Relaxed structures from a DFT study of Na in place of Pb at the 180° domain wall on (100) in tetragonal PbTiO3

They can include metastable forms and reference structures, such as a clean host or a free molecule. Learned potentials proposed many of the starting structures, and made any amorphous part.

The defect with the wall at one place (NaO108Pb35Ti36, charge -1), relaxed in r2SCAN+rVV10:
180
Lattice="8.2658 0 0 0 7.8106 0 0.0004 0.0001 35.1343" pbc="T T T"
Pb 4.115 0.201 0.001
Pb 8.248 0.201 0.002
O 2.041 1.863 0.005
O 6.174 1.863 0.005
Pb 4.116 4.107 0.001
Pb 8.246 4.106 0.003
O 2.041 5.768 0.005
O 6.174 5.768 0.005
O 0.083 1.919 1.924
O 4.215 1.919 1.926
O 0.083 5.824 1.924
O 4.215 5.824 1.926
Ti 1.894 2.007 1.95
Ti 6.027 2.007 1.951
O 2.153 3.878 1.97
O 6.286 3.878 1.968
Ti 1.894 5.912 1.95
Ti 6.027 5.912 1.951
O 2.153 7.783 1.97
O 6.286 7.783 1.97
Pb 3.771 0.029 3.917
Pb 7.903 0.028 3.919
O 2.193 1.925 3.91
O 6.328 1.926 3.909
Pb 3.771 3.934 3.918
Pb 7.903 3.933 3.918
O 2.193 5.831 3.91
O 6.328 5.83 3.909
O 0.101 1.937 5.857
O 4.231 1.936 5.852
Ti 6.001 1.949 5.868
Ti 1.871 1.95 5.867
O 2.194 3.891 5.86
O 6.326 3.891 5.857
O 0.101 5.842 5.857
O 4.231 5.842 5.852
Ti 1.871 5.855 5.867
Ti 6.001 5.855 5.868
O 2.194 7.796 5.861
O 6.325 7.797 5.855
O 2.195 1.939 7.815
O 6.318 1.937 7.811
Pb 3.766 3.899 7.839
Pb 7.898 3.899 7.832
O 2.195 5.843 7.815
O 6.318 5.846 7.811
Pb 3.766 7.804 7.835
Pb 7.898 7.804 7.836
O 0.093 1.938 9.751
Ti 1.861 1.942 9.781
O 4.223 1.942 9.777
Ti 5.994 1.942 9.784
O 2.184 3.894 9.765
O 6.32 3.894 9.753
O 0.093 5.849 9.751
Ti 1.861 5.848 9.782
O 4.223 5.844 9.776
Ti 5.993 5.848 9.784
O 2.188 7.799 9.762
O 6.313 7.799 9.76
O 2.161 1.936 11.728
O 6.328 1.95 11.709
Pb 7.875 3.895 11.739
O 6.328 5.838 11.71
O 2.161 5.852 11.728
Pb 3.767 7.801 11.75
Pb 3.756 3.895 11.77
Pb 7.885 7.801 11.759
O 6.253 7.8 13.63
O 0.066 1.892 13.703
Ti 1.825 1.929 13.689
Ti 6.005 1.916 13.705
O 4.224 1.964 13.663
O 2.139 3.895 13.681
O 6.345 3.895 13.654
O 4.224 5.825 13.664
O 0.066 5.897 13.704
Ti 1.825 5.862 13.689
Ti 6.004 5.875 13.704
O 2.196 7.8 13.675
O 2.188 1.933 15.622
O 6.264 1.972 15.621
Pb 3.768 3.9 15.608
Pb 7.877 3.901 15.609
O 6.266 5.816 15.622
O 2.187 5.855 15.622
Pb 3.774 7.806 15.609
Na 7.816 7.805 15.61
O 0.073 1.89 17.546
Ti 1.834 1.938 17.547
Ti 6.012 1.928 17.527
O 0.072 5.896 17.545
Ti 1.833 5.87 17.547
Ti 6.013 5.884 17.529
O 4.23 1.96 17.587
O 2.147 3.894 17.566
O 6.352 3.893 17.591
O 4.231 5.823 17.587
O 2.204 7.8 17.57
O 6.263 7.8 17.615
Pb 3.768 3.938 19.448
Pb 3.78 0.032 19.469
Pb 7.897 0.026 19.461
O 2.173 1.925 19.515
O 6.341 1.941 19.534
Pb 7.886 3.929 19.482
O 2.174 5.841 19.514
O 6.34 5.828 19.533
O 0.095 1.926 21.527
O 4.224 1.927 21.501
Ti 1.903 2.01 21.461
Ti 6.033 2.006 21.457
O 2.17 3.883 21.469
O 6.308 3.884 21.485
O 0.094 5.836 21.527
O 4.224 5.828 21.501
Ti 1.902 5.915 21.46
Ti 6.033 5.913 21.457
O 2.172 7.789 21.473
O 6.299 7.79 21.474
Pb 4.077 0.193 23.383
Pb 8.203 0.188 23.375
O 2.087 1.872 23.422
O 6.203 1.866 23.427
Pb 4.071 4.097 23.374
Pb 8.2 4.094 23.375
O 2.087 5.773 23.422
O 6.203 5.779 23.426
O 4.019 1.914 25.36
O 8.152 1.916 25.352
Ti 2.207 2.002 25.355
Ti 6.339 2.002 25.355
O 1.956 3.876 25.401
O 6.087 3.876 25.4
O 4.019 5.821 25.359
O 8.152 5.822 25.353
Ti 2.207 5.907 25.354
Ti 6.339 5.907 25.354
O 1.954 7.781 25.398
O 6.086 7.782 25.404
Pb 0.322 0.03 27.3
Pb 4.456 0.03 27.302
O 1.901 1.921 27.334
O 6.037 1.923 27.336
Pb 0.322 3.936 27.301
Pb 4.455 3.936 27.302
O 1.901 5.828 27.334
O 6.036 5.826 27.336
O 3.99 1.931 29.285
O 8.124 1.931 29.286
Ti 2.218 1.955 29.271
Ti 6.352 1.955 29.271
O 1.895 3.888 29.288
O 6.029 3.888 29.29
O 3.99 5.836 29.285
O 8.124 5.836 29.286
Ti 2.219 5.861 29.271
Ti 6.352 5.86 29.271
O 1.895 7.793 29.289
O 6.029 7.793 29.289
Pb 0.318 0.031 31.221
Pb 4.451 0.031 31.221
O 1.894 1.922 31.235
O 6.027 1.922 31.236
Pb 0.318 3.936 31.221
Pb 4.451 3.936 31.221
O 1.894 5.827 31.235
O 6.027 5.828 31.236
O 4.005 1.918 33.221
O 8.138 1.918 33.221
Ti 2.193 2.007 33.19
Ti 6.326 2.007 33.19
O 1.933 3.877 33.177
O 6.066 3.877 33.177
O 4.005 5.823 33.221
O 8.138 5.824 33.221
Ti 2.193 5.912 33.19
Ti 6.326 5.913 33.19
O 1.933 7.783 33.177
O 6.065 7.783 33.177
